Relaxed point defects in TiSc2O5 (Cmcm)

Each is one defect in a periodic cell, named by the atoms that it adds and removes. Nearby atoms may have rearranged, and its site needn't be the most stable one. Unless it was free, the lattice is the bulk crystal's, which may come from another functional.

Sc in place of one O atom (O49Sc21Ti10, charge +3), relaxed in r2SCAN:
80
Lattice="0 0 -10.063 0 10.2562 0 9.6787 5.1281 0" pbc="T T T"
Sc 2.004 3.658 -9.486
Sc 7.676 8.787 -9.485
Sc 0.001 8.867 -9.46
Sc 5.808 3.702 -9.438
Sc 3.874 8.83 -9.438
O 3.893 3.089 -9.242
O 1.903 8.198 -9.161
O 5.787 8.217 -9.241
O 7.778 13.325 -9.163
O 0.001 3.363 -8.998
O 0 0.605 -8.919
O 5.809 5.644 -8.875
O 3.872 10.773 -8.873
O 1.643 5.622 -8.81
O 8.037 10.749 -8.81
Ti 0.002 1.834 -7.562
O 1.956 2.43 -7.561
Sc 0.003 5.021 -7.559
Ti 5.858 6.952 -7.56
Ti 2.087 7.063 -7.56
O 3.914 7.58 -7.561
O 7.724 7.56 -7.561
Ti 3.824 12.08 -7.559
Ti 7.595 12.189 -7.561
O 5.766 12.709 -7.561
O 1.644 5.618 -6.312
O 8.037 10.746 -6.311
O 0 0.599 -6.209
O 5.81 5.643 -6.248
O 3.869 10.771 -6.248
O 0.001 3.352 -6.11
O 1.904 8.196 -5.96
O 7.778 13.323 -5.958
O 3.894 3.087 -5.878
O 5.787 8.216 -5.881
Sc 5.808 3.7 -5.684
Sc 3.874 8.828 -5.683
Sc 0.001 8.865 -5.662
Sc 2.004 3.657 -5.634
Sc 7.675 8.786 -5.635
Sc 1.917 6.592 -4.381
Sc 5.787 6.58 -4.377
Sc 3.893 11.71 -4.377
Sc 7.765 11.72 -4.381
Sc 0 1.449 -4.309
O 1.924 2.095 -4.215
O 0.001 7.245 -4.202
O 3.846 7.192 -4.221
O 7.754 7.223 -4.214
O 5.833 12.319 -4.22
O 5.837 4.629 -3.826
O 1.999 4.657 -3.831
O 3.84 9.759 -3.826
O 7.678 9.785 -3.831
O 9.676 14.914 -3.816
O 0.002 2.742 -2.531
O 3.879 2.697 -2.529
Ti 1.967 3.323 -2.528
Ti 5.821 3.298 -2.529
O 1.92 7.805 -2.531
O 5.8 7.827 -2.529
Ti 3.849 8.429 -2.528
Ti 7.704 8.451 -2.528
O 7.76 12.931 -2.53
Ti 9.674 13.536 -2.531
O 5.837 4.631 -1.234
O 1.997 4.658 -1.227
O 0.002 9.784 -1.245
O 3.839 9.761 -1.233
O 7.681 9.786 -1.227
O 0.001 7.247 -0.856
Sc 0.001 1.445 -0.761
O 1.923 2.097 -0.841
O 3.846 7.194 -0.836
O 7.756 7.224 -0.843
O 5.834 12.32 -0.837
Sc 1.916 6.594 -0.677
Sc 5.787 6.582 -0.68
Sc 3.893 11.712 -0.679
Sc 7.766 11.721 -0.677

Sc in place of one O atom (O49Sc21Ti10, charge +5), loosely relaxed in r2SCAN:
80
Lattice="0 0 -10.063 0 10.2562 0 9.6787 5.1281 0" pbc="T T T"
Sc 0.001 8.962 -9.553
Sc 2.027 3.661 -9.507
Sc 7.651 8.789 -9.506
Sc 5.826 3.695 -9.449
Sc 3.855 8.825 -9.449
O 3.916 3.098 -9.214
O 5.763 8.224 -9.215
O 0 3.361 -9.011
O 1.826 8.185 -9.011
O 7.855 13.312 -9.01
O 0 0.634 -8.939
O 5.891 5.63 -8.883
O 3.79 10.761 -8.883
O 1.604 5.617 -8.807
O 8.077 10.744 -8.809
Ti 0 1.825 -7.564
O 1.927 2.457 -7.562
Sc 0.001 4.922 -7.557
Ti 5.938 6.909 -7.56
Ti 2.217 6.99 -7.559
O 3.946 7.411 -7.562
O 7.75 7.585 -7.562
Ti 3.741 12.039 -7.56
Ti 7.464 12.115 -7.56
O 5.733 12.535 -7.562
O 1.603 5.615 -6.311
O 8.077 10.741 -6.312
O 5.891 5.629 -6.239
O 9.677 5.75 -6.197
O 3.789 10.76 -6.238
O 0 3.346 -6.091
O 1.827 8.182 -6.104
O 7.854 13.309 -6.106
O 3.918 3.097 -5.908
O 5.761 8.223 -5.909
Sc 5.827 3.694 -5.671
Sc 3.854 8.825 -5.671
Sc 2.03 3.658 -5.616
Sc 7.648 8.786 -5.616
Sc 0.001 8.96 -5.564
Sc 1.897 6.579 -4.368
Sc 5.77 6.583 -4.375
Sc 3.911 11.713 -4.375
Sc 7.785 11.708 -4.37
Sc 0.001 1.522 -4.305
O 3.814 7.199 -4.263
O 5.867 12.326 -4.261
O 1.945 2.113 -4.204
O 7.734 7.241 -4.202
O 0.001 7.304 -4.206
O 5.838 4.625 -3.831
O 2.022 4.667 -3.827
O 0.001 9.845 -3.788
O 3.84 9.754 -3.83
O 7.657 9.797 -3.828
O 3.917 2.69 -2.528
O 0.002 2.778 -2.535
Ti 1.989 3.321 -2.528
Ti 5.835 3.307 -2.528
O 1.912 7.802 -2.529
O 5.764 7.818 -2.528
Ti 3.84 8.437 -2.527
Ti 7.682 8.451 -2.53
O 7.772 12.93 -2.53
Ti 9.677 13.549 -2.53
O 0 9.84 -1.271
O 5.839 4.626 -1.227
O 2.009 4.67 -1.232
O 3.837 9.756 -1.227
O 7.667 9.798 -1.232
O 1.942 2.113 -0.854
O 7.736 7.242 -0.856
Sc 0 1.512 -0.778
O 3.813 7.198 -0.793
O 0.001 7.307 -0.849
O 5.868 12.326 -0.795
Sc 1.895 6.581 -0.689
Sc 5.77 6.584 -0.682
Sc 3.91 11.715 -0.682
Sc 7.787 11.709 -0.69

Sc in place of one O atom (O49Sc21Ti10, charge +2, atomic moments summing to 0.8 μB), loosely relaxed in r2SCAN:
80
Lattice="0 0 -10.063 0 10.2562 0 9.6787 5.1281 0" pbc="T T T"
Sc 1.973 3.675 -9.458
Sc 5.772 3.669 -9.461
Sc 7.752 8.827 -9.458
Sc 0.06 8.761 -9.442
Sc 3.851 8.815 -9.434
O 0.011 2.997 -9.262
O 3.878 3.071 -9.256
O 1.947 8.192 -9.244
O 5.817 8.235 -9.219
O 1.939 5.614 -8.877
O 3.878 10.757 -8.878
O 7.764 10.868 -8.945
O 7.767 13.743 -8.878
O 5.982 5.62 -8.844
Ti 0.093 2.007 -7.597
O 1.989 2.441 -7.583
Ti 1.921 6.929 -7.556
Ti 5.745 7.156 -7.561
O 7.765 7.439 -7.585
O 0.03 7.53 -7.555
O 3.819 7.592 -7.56
Ti 3.904 12.065 -7.564
Ti 7.745 12.097 -7.565
O 5.802 12.651 -7.571
Sc 7.697 5.187 -7.526
O 9.445 5.567 -6.364
O 6.017 5.604 -6.275
O 3.866 10.748 -6.255
O 7.755 10.803 -6.25
O 1.945 5.618 -6.245
O 7.742 13.525 -6.029
O 0.006 3.064 -5.877
O 3.867 3.054 -5.884
O 1.943 8.18 -5.864
O 5.808 8.213 -5.894
Sc 1.96 3.677 -5.688
Sc 0.055 8.772 -5.652
Sc 3.846 8.807 -5.685
Sc 7.753 8.822 -5.677
Sc 5.753 3.65 -5.647
Sc 0.004 1.444 -4.419
Sc 1.943 6.562 -4.375
Sc 5.803 6.566 -4.387
Sc 3.872 11.684 -4.385
Sc 7.75 11.701 -4.37
O 1.937 2.036 -4.212
O 3.876 7.171 -4.198
O 7.742 7.198 -4.217
O 5.826 12.319 -4.211
O 9.669 12.327 -4.197
O 1.954 4.609 -3.831
O 5.749 4.63 -3.824
O 3.874 9.739 -3.822
O 0.056 9.773 -3.819
O 7.729 9.763 -3.832
O 9.672 7.786 -2.565
Ti 7.73 8.366 -2.562
O 3.891 2.68 -2.53
Ti 1.95 3.273 -2.541
Ti 5.792 3.3 -2.53
O 1.925 7.818 -2.511
O 5.818 7.796 -2.54
Ti 0.021 8.447 -2.51
Ti 3.874 8.406 -2.527
O 7.753 12.968 -2.544
O 7.773 9.728 -1.251
O 1.904 4.618 -1.248
O 5.783 4.632 -1.234
O 3.903 9.744 -1.236
O 0.017 9.779 -1.172
O 1.949 2.046 -0.878
O 7.734 7.218 -0.869
Sc 0 1.475 -0.754
O 3.88 7.171 -0.849
Sc 7.751 11.636 -0.812
O 5.853 12.331 -0.831
O 9.648 12.349 -0.814
Sc 1.943 6.565 -0.672
Sc 5.812 6.567 -0.665
Sc 3.886 11.694 -0.679

Sc in place of one O atom (O49Sc21Ti10, charge +4, atomic moments summing to 0.6 μB), relaxed in r2SCAN:
80
Lattice="0 0 -10.063 0 10.2562 0 9.6787 5.1281 0" pbc="T T T"
Sc 2.014 3.659 -9.491
Sc 7.665 8.787 -9.49
Sc 0.001 8.916 -9.514
Sc 5.815 3.697 -9.444
Sc 3.867 8.827 -9.444
O 3.904 3.091 -9.228
O 5.776 8.218 -9.227
O 1.872 8.199 -9.096
O 7.81 13.324 -9.097
O 0 3.357 -9.009
O 5.845 5.636 -8.878
O 9.678 5.743 -8.925
O 3.836 10.767 -8.878
O 1.63 5.62 -8.808
O 8.051 10.747 -8.808
Ti 0.002 1.834 -7.561
O 1.944 2.437 -7.561
Sc 0.003 4.978 -7.559
Ti 5.895 6.93 -7.56
Ti 2.152 7.033 -7.56
O 3.923 7.499 -7.561
O 7.735 7.565 -7.561
Ti 3.786 12.06 -7.56
Ti 7.531 12.157 -7.561
O 5.759 12.625 -7.562
O 1.631 5.618 -6.313
O 8.05 10.745 -6.313
O 5.845 5.635 -6.245
O 9.677 5.739 -6.201
O 3.835 10.765 -6.245
O 0 3.351 -6.104
O 1.872 8.198 -6.025
O 7.809 13.323 -6.024
O 3.905 3.09 -5.893
O 5.775 8.217 -5.894
Sc 5.816 3.696 -5.678
Sc 3.866 8.826 -5.677
Sc 2.015 3.657 -5.628
Sc 7.663 8.786 -5.629
Sc 0 8.914 -5.608
Sc 1.91 6.586 -4.377
Sc 5.778 6.58 -4.376
Sc 3.901 11.711 -4.377
Sc 7.773 11.713 -4.378
Sc 9.677 6.611 -4.303
O 1.933 2.104 -4.209
O 3.831 7.196 -4.241
O 7.744 7.232 -4.208
O 0.001 7.274 -4.206
O 5.849 12.322 -4.24
O 5.84 4.625 -3.829
O 2.007 4.662 -3.831
O 3.839 9.756 -3.828
O 7.67 9.79 -3.831
O 9.677 14.94 -3.802
O 3.897 2.694 -2.529
O 0.001 2.758 -2.53
Ti 1.975 3.323 -2.528
Ti 5.826 3.302 -2.529
O 1.915 7.801 -2.529
O 5.782 7.823 -2.529
Ti 3.846 8.433 -2.528
Ti 7.694 8.452 -2.528
O 7.767 12.927 -2.53
Ti 9.675 13.537 -2.53
O 0 9.811 -1.258
O 5.84 4.627 -1.231
O 2.004 4.663 -1.227
O 3.838 9.758 -1.231
O 7.674 9.791 -1.227
O 0.001 7.275 -0.852
Sc -0.001 1.481 -0.762
O 1.932 2.106 -0.847
O 3.831 7.197 -0.816
O 7.745 7.234 -0.849
O 5.849 12.323 -0.818
Sc 1.91 6.588 -0.681
Sc 5.779 6.582 -0.681
Sc 3.901 11.713 -0.681
Sc 7.773 11.714 -0.681

Ti in place of one O atom (O49Sc20Ti11, charge +2, atomic moments summing to 1.8 μB), loosely relaxed in r2SCAN:
80
Lattice="0 0 -10.063 0 10.2562 0 9.6787 5.1281 0" pbc="T T T"
Sc 9.677 14.023 -9.452
Sc 1.987 3.679 -9.439
Sc 5.812 3.695 -9.414
Sc 3.874 8.822 -9.414
Sc 7.698 8.805 -9.437
O 3.894 3.094 -9.225
O 1.895 8.217 -9.177
O 5.791 8.221 -9.224
O 7.786 13.341 -9.177
O 0.003 3.352 -8.998
O 0.005 0.618 -8.902
O 5.796 5.642 -8.862
O 3.894 10.771 -8.863
O 1.628 5.623 -8.819
O 8.056 10.749 -8.82
Ti 0.019 1.872 -7.549
O 1.972 2.41 -7.549
Ti 0.004 5.174 -7.549
Ti 5.831 6.958 -7.549
Ti 1.968 7.101 -7.549
O 7.715 7.539 -7.549
O 3.886 7.583 -7.549
Ti 3.867 12.087 -7.549
Ti 7.72 12.223 -7.549
O 5.801 12.705 -7.549
O 1.629 5.623 -6.279
O 8.055 10.749 -6.278
O 0.005 0.619 -6.195
O 5.795 5.641 -6.236
O 3.894 10.771 -6.236
O 0.003 3.352 -6.099
O 3.894 3.094 -5.874
O 1.895 8.217 -5.921
O 5.791 8.221 -5.874
O 7.786 13.34 -5.921
Sc 1.987 3.678 -5.659
Sc 5.812 3.695 -5.684
Sc 3.874 8.822 -5.685
Sc 7.698 8.805 -5.66
Sc 9.678 14.023 -5.646
Sc 1.915 6.596 -4.37
Sc 5.793 6.59 -4.375
Sc 3.886 11.72 -4.375
Sc 7.767 11.725 -4.371
Sc 9.677 6.602 -4.304
O 1.924 2.104 -4.204
O 3.849 7.193 -4.214
O 7.752 7.233 -4.203
O 0.001 7.259 -4.173
O 5.831 12.32 -4.211
O 5.839 4.634 -3.817
O 2 4.662 -3.821
O 3.837 9.764 -3.816
O 7.676 9.792 -3.821
O 9.675 14.935 -3.799
O 3.885 2.704 -2.518
O 0.001 2.761 -2.517
Ti 1.968 3.332 -2.517
Ti 5.818 3.31 -2.518
O 1.925 7.814 -2.518
O 5.794 7.833 -2.517
Ti 3.849 8.439 -2.518
Ti 7.702 8.462 -2.517
O 7.755 12.943 -2.517
Ti 9.672 13.547 -2.518
O 5.838 4.635 -1.219
O 2 4.662 -1.215
O 3.839 9.765 -1.219
O 7.677 9.792 -1.214
O 9.677 14.935 -1.236
O 0.001 7.26 -0.862
O 1.924 2.104 -0.831
O 3.849 7.193 -0.821
O 7.752 7.233 -0.831
O 5.831 12.321 -0.823
Sc 1.915 6.596 -0.665
Sc 5.793 6.59 -0.66
Sc 9.676 6.602 -0.731
Sc 3.886 11.721 -0.66
Sc 7.767 11.725 -0.664

Ti in place of one O atom (O49Sc20Ti11, charge +4), relaxed in r2SCAN:
80
Lattice="0 0 -10.063 0 10.2562 0 9.6787 5.1281 0" pbc="T T T"
Sc 2.002 3.661 -9.456
Sc 7.682 8.79 -9.456
Sc 0.001 8.911 -9.479
Sc 5.812 3.699 -9.423
Sc 3.873 8.829 -9.425
O 3.896 3.103 -9.216
O 5.787 8.229 -9.215
O 1.879 8.202 -9.121
O 7.805 13.328 -9.122
O 0.003 0.652 -8.926
O 0.002 3.47 -8.892
O 5.821 5.643 -8.867
O 3.864 10.772 -8.867
O 1.545 5.625 -8.77
O 8.132 10.75 -8.771
Ti 0.004 1.857 -7.549
O 1.96 2.417 -7.549
Ti 0.006 5.075 -7.548
Ti 5.868 6.94 -7.549
Ti 2.081 7.066 -7.549
O 3.9 7.527 -7.549
O 7.724 7.542 -7.549
Ti 3.818 12.068 -7.549
Ti 7.606 12.187 -7.549
O 5.784 12.653 -7.549
O 1.545 5.624 -6.329
O 8.132 10.749 -6.328
O 0.003 0.652 -6.171
O 0.003 3.47 -6.203
O 5.821 5.643 -6.231
O 3.863 10.772 -6.231
O 1.878 8.201 -5.977
O 7.804 13.327 -5.976
O 3.897 3.102 -5.882
O 5.787 8.229 -5.883
Sc 5.812 3.699 -5.675
Sc 3.873 8.828 -5.673
Sc 2.003 3.661 -5.641
Sc 7.681 8.79 -5.642
Sc 0 8.911 -5.62
Sc 1.912 6.603 -4.362
Sc 5.792 6.588 -4.369
Sc 3.89 11.719 -4.369
Sc 7.769 11.729 -4.365
Sc 0.002 1.449 -4.249
O 1.917 2.121 -4.216
O 3.843 7.198 -4.224
O 7.764 7.248 -4.213
O 0 7.269 -4.193
O 5.838 12.326 -4.223
O 5.853 4.632 -3.816
O 2.006 4.673 -3.835
O 3.828 9.762 -3.815
O 7.674 9.8 -3.834
O 9.677 14.92 -3.788
O 3.879 2.711 -2.517
O 0.004 2.768 -2.518
Ti 5.816 3.31 -2.517
Ti 1.976 3.354 -2.517
O 1.918 7.788 -2.518
O 5.801 7.838 -2.517
Ti 3.856 8.438 -2.517
Ti 7.697 8.479 -2.517
O 7.762 12.914 -2.518
Ti 9.671 13.517 -2.518
O 5.851 4.633 -1.219
O 2.006 4.674 -1.2
O 0.001 9.792 -1.247
O 3.828 9.762 -1.22
O 7.676 9.8 -1.201
Sc 0.002 1.448 -0.787
O 1.916 2.122 -0.819
O 3.843 7.198 -0.81
O 7.765 7.248 -0.822
O 0.001 7.27 -0.842
O 5.838 12.326 -0.811
Sc 1.912 6.604 -0.674
Sc 5.792 6.588 -0.665
Sc 3.89 11.719 -0.665
Sc 7.769 11.729 -0.671

Ti in place of one O atom (O49Sc20Ti11, charge +6), loosely relaxed in r2SCAN:
80
Lattice="0 0 -10.063 0 10.2562 0 9.6787 5.1281 0" pbc="T T T"
Sc 5.843 3.718 -9.353
Sc 1.963 3.814 -9.435
Sc 0.048 8.837 -9.365
Sc 3.929 8.835 -9.357
Sc 7.785 8.895 -9.328
O 1.979 8.246 -9.17
O 5.893 8.208 -9.18
O 7.784 13.36 -9.186
O 0.073 3.01 -9.104
O 3.796 3.044 -8.987
O 0.126 0.556 -8.903
O 5.703 5.636 -8.796
O 1.918 5.693 -8.785
O 4.056 10.762 -8.796
O 7.853 10.799 -8.8
Ti 5.706 6.942 -7.482
Ti 9.404 6.906 -7.495
Ti 1.978 7.031 -7.482
O 7.693 7.49 -7.498
O 3.902 7.609 -7.482
O 0.044 7.654 -7.495
Ti 4.257 12.038 -7.488
Ti 7.892 12.134 -7.496
O 5.966 12.72 -7.494
O 5.732 5.639 -6.168
O 9.66 5.604 -6.228
O 1.98 5.704 -6.179
O 3.979 10.776 -6.173
O 7.82 10.79 -6.189
O 0.146 3.034 -6.054
O 3.847 3.071 -5.979
O 5.902 8.22 -5.798
O 1.972 8.255 -5.795
O 7.774 13.314 -5.778
Sc 7.804 8.89 -5.707
Sc 5.853 3.72 -5.603
Sc 0.022 8.81 -5.624
Sc 3.929 8.844 -5.613
Sc 2.013 3.82 -5.538
Sc 0.124 1.473 -4.401
Sc 5.812 6.66 -4.37
Sc 2.023 6.657 -4.333
Sc 3.878 11.711 -4.338
Sc 7.766 11.733 -4.314
O 1.983 2.146 -4.146
O 0.044 7.22 -4.054
O 3.929 7.24 -4.094
O 5.808 12.378 -4.077
O 7.834 6.912 -3.88
O 7.872 9.695 -3.825
O 3.932 9.802 -3.755
O 1.954 4.698 -3.738
O 6.099 4.69 -3.695
O 9.496 14.936 -3.709
Ti 1.913 3.345 -2.474
Sc 7.8 5.181 -2.46
O 2.005 7.921 -2.46
Ti 0.188 8.317 -2.485
Ti 7.82 8.48 -2.46
O 0.08 2.7 -2.406
O 3.862 2.75 -2.415
Ti 5.722 3.202 -2.437
O 5.905 7.887 -2.427
Ti 4.005 8.497 -2.45
O 7.771 13.108 -2.44
O 1.997 4.669 -1.154
O 6.117 4.693 -1.197
O 9.565 15.076 -1.214
O 7.821 9.741 -1.125
O 3.902 9.8 -1.144
O 7.906 6.941 -0.933
O 3.923 7.225 -0.804
O 0.05 7.286 -0.838
O 5.802 12.38 -0.793
O 1.881 2.034 -0.75
Sc 2.01 6.645 -0.578
Sc 3.862 11.701 -0.56
Sc 7.779 11.767 -0.597
Ti 0.108 1.463 -0.519
Sc 5.811 6.655 -0.534

Ti in place of one O atom (O49Sc20Ti11, charge +3, atomic moments summing to 0.9 μB), relaxed in r2SCAN:
80
Lattice="0 0 -10.063 0 10.2562 0 9.6787 5.1281 0" pbc="T T T"
Sc 0.001 8.898 -9.47
Sc 1.989 3.673 -9.442
Sc 5.808 3.701 -9.42
Sc 3.875 8.829 -9.421
Sc 7.695 8.8 -9.443
O 3.891 3.1 -9.217
O 5.792 8.225 -9.218
O 1.889 8.208 -9.135
O 7.793 13.335 -9.135
O 0.002 3.396 -8.96
O 0.004 0.626 -8.912
O 5.803 5.644 -8.865
O 3.879 10.773 -8.865
O 1.606 5.633 -8.8
O 8.067 10.757 -8.804
Ti 0.008 1.86 -7.549
O 1.961 2.399 -7.549
Ti 0.005 5.114 -7.549
Ti 5.865 6.949 -7.549
Ti 2.081 7.056 -7.549
O 7.723 7.523 -7.549
O 3.907 7.564 -7.549
Ti 3.824 12.077 -7.549
Ti 7.608 12.18 -7.549
O 5.777 12.684 -7.549
O 1.606 5.633 -6.298
O 8.067 10.756 -6.295
O 0.004 0.626 -6.185
O 5.802 5.644 -6.233
O 3.879 10.773 -6.233
O 0.002 3.397 -6.138
O 1.889 8.208 -5.963
O 7.793 13.335 -5.963
O 3.891 3.099 -5.881
O 5.792 8.225 -5.88
Sc 1.989 3.673 -5.656
Sc 5.809 3.7 -5.678
Sc 3.875 8.829 -5.677
Sc 7.695 8.8 -5.655
Sc 0.001 8.898 -5.629
Sc 1.917 6.602 -4.366
Sc 5.795 6.594 -4.372
Sc 3.887 11.723 -4.371
Sc 7.763 11.726 -4.367
Sc 0.003 1.461 -4.282
O 1.923 2.116 -4.212
O 3.847 7.201 -4.218
O 7.76 7.24 -4.207
O -0.001 7.261 -4.187
O 5.834 12.33 -4.219
O 5.851 4.637 -3.817
O 1.999 4.669 -3.828
O 0 9.798 -3.792
O 3.831 9.766 -3.816
O 7.683 9.794 -3.827
O 3.882 2.712 -2.517
O 0.005 2.76 -2.518
Ti 1.969 3.347 -2.517
Ti 5.819 3.314 -2.518
O 1.92 7.802 -2.518
O 5.799 7.839 -2.518
Ti 3.855 8.441 -2.517
Ti 7.703 8.47 -2.518
O 7.759 12.932 -2.517
Ti 9.67 13.533 -2.518
O 5.849 4.638 -1.219
O 1.998 4.669 -1.206
O 0 9.799 -1.243
O 3.832 9.766 -1.219
O 7.683 9.794 -1.208
Sc 0.003 1.461 -0.753
O 1.923 2.116 -0.822
O 3.847 7.201 -0.817
O 7.76 7.24 -0.828
O -0.001 7.261 -0.847
O 5.834 12.33 -0.816
Sc 1.917 6.603 -0.669
Sc 5.795 6.594 -0.662
Sc 3.887 11.723 -0.663
Sc 7.763 11.726 -0.668

Ti in place of one O atom (O49Sc20Ti11, charge +1, atomic moments summing to 0.9 μB), loosely relaxed in r2SCAN:
80
Lattice="0 0 -10.063 0 10.2562 0 9.6787 5.1281 0" pbc="T T T"
Sc 0.006 8.914 -9.466
Sc 1.987 3.681 -9.435
Sc 5.819 3.68 -9.394
Sc 3.868 8.813 -9.401
Sc 7.691 8.811 -9.44
O 3.892 3.092 -9.237
O 1.892 8.216 -9.208
O 5.787 8.212 -9.238
O 7.799 13.35 -9.213
O 9.676 8.421 -9.067
O 0.007 0.614 -8.892
O 5.793 5.639 -8.857
O 3.892 10.768 -8.862
O 1.592 5.614 -8.836
O 8.07 10.732 -8.843
Ti 0.021 1.89 -7.549
O 1.962 2.437 -7.549
Ti 0.009 5.188 -7.549
Ti 5.798 6.973 -7.549
Ti 1.881 7.129 -7.549
O 3.898 7.613 -7.549
O 7.713 7.573 -7.549
Ti 3.907 12.097 -7.549
Ti 7.85 12.267 -7.549
O 5.775 12.729 -7.549
O 1.593 5.614 -6.262
O 8.069 10.731 -6.256
O 0.007 0.613 -6.205
O 5.794 5.638 -6.241
O 3.893 10.768 -6.236
O 9.676 8.422 -6.03
O 3.891 3.092 -5.861
O 1.893 8.216 -5.889
O 5.788 8.213 -5.86
O 7.799 13.35 -5.885
Sc 1.987 3.682 -5.663
Sc 5.819 3.679 -5.704
Sc 3.869 8.813 -5.697
Sc 7.691 8.811 -5.659
Sc 0.006 8.914 -5.632
Sc 1.909 6.595 -4.373
Sc 5.787 6.581 -4.378
Sc 3.892 11.715 -4.379
Sc 7.772 11.716 -4.38
Sc 9.677 6.628 -4.332
O 1.934 2.1 -4.196
O 3.845 7.183 -4.212
O 7.743 7.221 -4.191
O 0.001 7.259 -4.153
O 5.835 12.31 -4.212
O 5.835 4.627 -3.82
O 2.009 4.659 -3.817
O 3.839 9.76 -3.818
O 7.67 9.784 -3.811
O 9.677 14.958 -3.792
O 3.893 2.696 -2.518
O 0.004 2.769 -2.517
Ti 1.97 3.323 -2.517
Ti 5.825 3.308 -2.518
O 1.928 7.826 -2.518
O 5.783 7.823 -2.517
Ti 3.847 8.438 -2.518
Ti 7.698 8.448 -2.517
O 7.753 12.956 -2.518
Ti 9.67 13.564 -2.517
O 5.835 4.627 -1.216
O 2.009 4.66 -1.218
O 0.001 9.83 -1.242
O 3.841 9.76 -1.218
O 7.67 9.785 -1.223
O 0.001 7.26 -0.881
O 1.933 2.1 -0.838
O 3.845 7.184 -0.823
O 7.743 7.221 -0.843
O 5.835 12.311 -0.822
Sc 1.909 6.596 -0.662
Sc 5.787 6.581 -0.657
Sc 9.678 6.628 -0.704
Sc 3.892 11.716 -0.656
Sc 7.772 11.717 -0.655

Ti in place of one O atom (O49Sc20Ti11, charge +5, atomic moments summing to 0.6 μB), loosely relaxed in r2SCAN:
80
Lattice="0 0 -10.063 0 10.2562 0 9.6787 5.1281 0" pbc="T T T"
Sc 5.842 3.727 -9.353
Sc 1.958 3.767 -9.397
Sc 0.053 8.849 -9.368
Sc 3.917 8.835 -9.349
Sc 7.772 8.901 -9.313
O 0.027 3.023 -9.222
O 1.978 8.229 -9.168
O 5.878 8.213 -9.192
O 7.787 13.365 -9.187
O 3.84 3.069 -9.058
O 0.163 0.563 -8.912
O 1.921 5.67 -8.783
O 5.759 5.65 -8.788
O 4.006 10.77 -8.789
O 7.839 10.813 -8.792
Ti 1.987 7.012 -7.484
Ti 5.778 6.977 -7.482
Ti 9.554 6.955 -7.486
O 3.921 7.596 -7.483
O 7.751 7.596 -7.511
O 0.045 7.656 -7.497
Ti 4.176 12.064 -7.484
Ti 7.869 12.168 -7.499
O 5.929 12.75 -7.495
O 0.06 0.488 -6.221
O 5.791 5.649 -6.177
O 1.977 5.681 -6.185
O 3.987 10.774 -6.175
O 7.803 10.819 -6.192
O 0.071 3.061 -5.9
O 3.872 3.083 -5.921
O 1.976 8.236 -5.801
O 5.896 8.214 -5.785
O 7.78 13.331 -5.781
Sc 7.797 8.911 -5.736
Sc 5.854 3.726 -5.613
Sc 1.986 3.774 -5.57
Sc 0.033 8.825 -5.633
Sc 3.927 8.836 -5.619
Sc 0.109 1.484 -4.392
Sc 5.812 6.65 -4.368
Sc 2.02 6.631 -4.341
Sc 3.88 11.71 -4.34
Sc 7.773 11.735 -4.318
O 1.984 2.121 -4.133
O 0.049 7.213 -4.06
O 3.924 7.223 -4.099
O 5.818 12.364 -4.073
O 1.944 4.678 -3.75
O 7.815 6.876 -3.831
O 7.839 9.695 -3.824
O 3.922 9.792 -3.758
O 6.087 4.679 -3.693
O 9.497 14.927 -3.711
Ti 1.906 3.345 -2.475
O 2.002 7.903 -2.461
Ti 0.179 8.317 -2.485
Ti 7.801 8.48 -2.461
O 0.071 2.716 -2.407
O 3.867 2.75 -2.418
Ti 5.719 3.192 -2.442
Sc 7.803 5.178 -2.446
O 5.884 7.887 -2.427
Ti 3.989 8.489 -2.449
O 7.781 13.099 -2.442
O 6.109 4.691 -1.201
O 9.553 15.062 -1.214
O 1.992 4.646 -1.14
O 7.796 9.743 -1.129
O 3.905 9.793 -1.142
O 7.886 6.925 -0.953
O 1.886 2.014 -0.763
O 3.914 7.211 -0.8
O 0.053 7.276 -0.835
O 5.812 12.366 -0.803
Sc 2.007 6.62 -0.573
Sc 3.865 11.705 -0.559
Sc 7.782 11.761 -0.594
Ti 0.1 1.485 -0.512
Sc 5.808 6.653 -0.534
